Relaxed surfaces of GeSnSSe (P21/m)

Miller indices refer to the conventional cell with roughly a = 11.1 Å, b = 3.9 Å, c = 4.5 Å, beta = 90.5°. A slab's termination, or an adsorbate's site, needn't be the most stable one. Unless it was free, the lattice is the bulk crystal's, which may come from another functional.

A (100) slab (2 Ge, 2 S, 2 Se and 2 Sn atoms), relaxed in r2SCAN+rVV10:
8
Lattice="3.8954 0 0 0 4.4498 0 0 0 22.5354" pbc="T T F"
Ge 0.974 0.506 7.206
Se 2.922 2.216 7.259
S 0.974 0.113 9.576
Sn 2.922 2.807 9.921
Sn 0.974 1.8 12.614
S 2.922 0.044 12.959
Se 0.974 2.391 15.277
Ge 2.922 4.102 15.329

A (100) slab (2 Ge, 2 S, 2 Se and 2 Sn atoms), relaxed in r2SCAN+rVV10:
8
Lattice="3.8954 0 0 0 4.4498 0 0 0 22.7925" pbc="T T F"
Sn 0.974 1.826 7.162
S 2.922 0.092 7.602
Se 0.974 2.412 9.796
Ge 2.922 4.11 9.968
Ge 0.974 0.655 12.824
Se 2.922 2.353 12.997
S 0.974 0.223 15.19
Sn 2.922 2.939 15.631
